Bi4TeSeS (R-3m)

This crystal was modelled from Sb4Te2S (R-3m; itself a constructed crystal) by replacing Sb by Bi, then making a 2 + 2 superlattice of Te and Se (0001) planes (on the ordered crystal's own axes).

Our DFT code relaxed the cell in r2SCAN+D3(BJ), with our DFT code's soft PAW datasets, plane waves to 500 eV, Gaussian smearing of 0.1 eV. A copy was also relaxed with rVV10 (our DFT code) and the hybrid HSE06+D3(BJ) (our DFT code).

Computing times, on virtual CPUs of a shared AMD EPYC server
Method | k-points | One run
r2SCAN+D3(BJ) (our DFT code) | 6×6×6 | 3.3 min on 2 CPUs
r2SCAN+D3(BJ) (VASP) | 6×6×6 | not given
rVV10 (our DFT code) | 6×6×6 | 1.9 min on 2 CPUs
HISS+SOC (our DFT code) | 4×4×4 | 8 min on 16 CPUs
HSE06+D3(BJ) (our DFT code) | 6×6×6 | 3.2 min on 16 CPUs
One run is the wall time to compute the 14-atom cell from scratch, at fixed geometry with those k-points, plus any analysis of its bands, orbitals and charges, which differs between methods.

The formation energy's elemental references include the S8 molecule. HSE06+D3(BJ) (our DFT code): In tests on layered crystals, this functional made a layer's own lattice about 1% too small, and put the layers about 3% too close.

data_Bi4TeSeS
_symmetry_space_group_name_H-M 'R-3m'
_symmetry_Int_Tables_number 166
_cell_length_a 4.288
_cell_length_b 4.288
_cell_length_c 82.384
_cell_angle_alpha 90
_cell_angle_beta 90
_cell_angle_gamma 120
loop_
_atom_site_label
_atom_site_fract_x
_atom_site_fract_y
_atom_site_fract_z
S1 0 0 0.253
Bi1 0 0 0.323
Bi2 0 0 0.177
Bi3 0 0 0.393
Bi4 0 0 0.101
Se1 0 0 0.0416
Te1 0 0 0.4557

Method | Formation energy (eV/atom) | Volume per atom (Å³)
r2SCAN+D3(BJ) | −0.286 | 31.24
rVV10 | −0.268 | 32.45
HSE06+D3(BJ) | −0.281 | 29.17

It has no band gap in r2SCAN+D3(BJ).